Relaxed surfaces of Sc4Te4Se (I4/m)

Miller indices refer to the conventional cell with roughly a = 9.1 Å, c = 5.8 Å. A slab's termination, or an adsorbate's site, needn't be the most stable one. Unless it was free, the lattice is the bulk crystal's, which may come from another functional.

A (001) slab with H added as an adsorbate (1 H, 12 Sc, 3 Se and 12 Te atoms), relaxed in RPBE with the first 18 atoms held:
28
Lattice="9.1387 0 0 0 9.1387 0 0 0 20.8586" pbc="T T F"
Se 0 0 5.932
Te 3.685 1.8 6.076
Te 7.339 3.685 6.076
Te 1.8 5.454 6.076
Te 5.454 7.339 6.076
Sc 6.52 0.907 6.396
Sc 0.907 2.619 6.396
Sc 8.232 6.52 6.396
Sc 2.619 8.232 6.396
Te 6.479 0.849 9.179
Sc 3.745 2.009 9.179
Te 0.849 2.659 9.179
Sc 7.13 3.745 9.179
Se 4.569 4.569 9.179
Sc 2.009 5.393 9.179
Te 8.29 6.479 9.179
Sc 5.393 7.13 9.179
Te 2.659 8.29 9.179
Sc 6.542 0.877 11.972
Sc 8.231 6.482 11.968
Sc 2.62 8.222 11.973
Te 3.719 1.772 12.229
Te 7.291 3.676 12.23
Te 1.807 5.466 12.239
Sc 0.889 2.586 12.321
Te 5.45 7.321 12.269
Se 9.123 9.059 12.404
H 0.903 2.682 14.134

A (001) slab with H added as an adsorbate (1 H, 12 Sc, 3 Se and 12 Te atoms), relaxed in RPBE with the first 18 atoms held:
28
Lattice="9.1387 0 0 0 9.1387 0 0 0 20.8586" pbc="T T F"
Se 0 0 5.932
Te 3.685 1.8 6.076
Te 7.339 3.685 6.076
Te 1.8 5.454 6.076
Te 5.454 7.339 6.076
Sc 6.52 0.907 6.396
Sc 0.907 2.619 6.396
Sc 8.232 6.52 6.396
Sc 2.619 8.232 6.396
Te 6.479 0.849 9.179
Sc 3.745 2.009 9.179
Te 0.849 2.659 9.179
Sc 7.13 3.745 9.179
Se 4.569 4.569 9.179
Sc 2.009 5.393 9.179
Te 8.29 6.479 9.179
Sc 5.393 7.13 9.179
Te 2.659 8.29 9.179
H 7.087 4.126 11.004
Sc 7.899 5.491 11.974
Sc 2.693 8.226 11.962
Sc 6.803 0.943 12.067
Sc 1.065 2.541 12.093
Te 1.713 5.445 12.218
Se 0.207 0.015 12.284
Te 3.857 1.772 12.257
Te 5.602 7.349 12.267
Te 7.821 3.181 13.695

A (001) slab with S added as an adsorbate (1 S, 12 Sc, 3 Se and 12 Te atoms), relaxed in RPBE with the first 18 atoms held:
28
Lattice="9.1387 0 0 0 9.1387 0 0 0 20.8586" pbc="T T F"
Se 0 0 5.932
Te 3.685 1.8 6.076
Te 7.339 3.685 6.076
Te 1.8 5.454 6.076
Te 5.454 7.339 6.076
Sc 6.52 0.907 6.396
Sc 0.907 2.619 6.396
Sc 8.232 6.52 6.396
Sc 2.619 8.232 6.396
Te 6.479 0.849 9.179
Sc 3.745 2.009 9.179
Te 0.849 2.659 9.179
Sc 7.13 3.745 9.179
Se 4.569 4.569 9.179
Sc 2.009 5.393 9.179
Te 8.29 6.479 9.179
Sc 5.393 7.13 9.179
Te 2.659 8.29 9.179
Se 9.02 0.162 11.898
Sc 6.426 0.988 11.969
Sc 0.84 2.658 11.958
Te 1.892 5.393 12.042
Te 3.548 1.695 12.34
Te 7.311 3.759 12.284
Te 5.504 7.403 12.277
Sc 8.424 6.702 12.696
Sc 2.202 8.165 12.821
S 0.692 7.407 14.556

A (001) slab with S added as an adsorbate (1 S, 12 Sc, 3 Se and 12 Te atoms), relaxed in RPBE with the first 18 atoms held:
28
Lattice="9.1387 0 0 0 9.1387 0 0 0 20.8586" pbc="T T F"
Se 0 0 5.932
Te 3.685 1.8 6.076
Te 7.339 3.685 6.076
Te 1.8 5.454 6.076
Te 5.454 7.339 6.076
Sc 6.52 0.907 6.396
Sc 0.907 2.619 6.396
Sc 8.232 6.52 6.396
Sc 2.619 8.232 6.396
Te 6.479 0.849 9.179
Sc 3.745 2.009 9.179
Te 0.849 2.659 9.179
Sc 7.13 3.745 9.179
Se 4.569 4.569 9.179
Sc 2.009 5.393 9.179
Te 8.29 6.479 9.179
Sc 5.393 7.13 9.179
Te 2.659 8.29 9.179
Sc 6.558 0.869 12
Sc 8.225 6.459 11.996
Sc 2.582 8.224 12.002
Te 3.736 1.742 12.169
Te 7.285 3.664 12.185
Te 1.816 5.479 12.187
Te 5.44 7.316 12.243
Se 9.095 8.995 12.4
Sc 0.905 2.595 12.799
S 0.994 2.732 14.99

A (001) slab with S added as an adsorbate (1 S, 12 Sc, 3 Se and 12 Te atoms), relaxed in RPBE with the first 18 atoms held:
28
Lattice="9.1387 0 0 0 9.1387 0 0 0 20.8586" pbc="T T F"
Se 0 0 5.932
Te 3.685 1.8 6.076
Te 7.339 3.685 6.076
Te 1.8 5.454 6.076
Te 5.454 7.339 6.076
Sc 6.52 0.907 6.396
Sc 0.907 2.619 6.396
Sc 8.232 6.52 6.396
Sc 2.619 8.232 6.396
Te 6.479 0.849 9.179
Sc 3.745 2.009 9.179
Te 0.849 2.659 9.179
Sc 7.13 3.745 9.179
Se 4.569 4.569 9.179
Sc 2.009 5.393 9.179
Te 8.29 6.479 9.179
Sc 5.393 7.13 9.179
Te 2.659 8.29 9.179
S 5.439 7.45 11.674
Sc 2.83 8.145 11.939
Se 0.213 0.005 12.029
Sc 0.927 2.569 11.971
Te 7.343 3.586 12.221
Te 3.738 1.754 12.28
Te 1.641 5.51 12.254
Sc 6.536 0.589 12.388
Sc 7.913 6.692 12.433
Te 7.076 8.146 14.674

A (001) slab (12 Sc, 3 Se and 12 Te atoms), relaxed in RPBE with the first 18 atoms held:
27
Lattice="9.1387 0 0 0 9.1387 0 0 0 20.8586" pbc="T T F"
Se 0 0 5.932
Te 3.685 1.8 6.076
Te 7.339 3.685 6.076
Te 1.8 5.454 6.076
Te 5.454 7.339 6.076
Sc 6.52 0.907 6.396
Sc 0.907 2.619 6.396
Sc 8.232 6.52 6.396
Sc 2.619 8.232 6.396
Te 6.479 0.849 9.179
Sc 3.745 2.009 9.179
Te 0.849 2.659 9.179
Sc 7.13 3.745 9.179
Se 4.569 4.569 9.179
Sc 2.009 5.393 9.179
Te 8.29 6.479 9.179
Sc 5.393 7.13 9.179
Te 2.659 8.29 9.179
Sc 6.523 0.898 11.963
Sc 0.91 2.621 11.963
Sc 8.235 6.506 11.965
Sc 2.615 8.228 11.962
Te 3.684 1.793 12.283
Te 7.337 3.677 12.284
Te 1.803 5.451 12.29
Te 5.458 7.333 12.285
Se 0.006 9.132 12.438
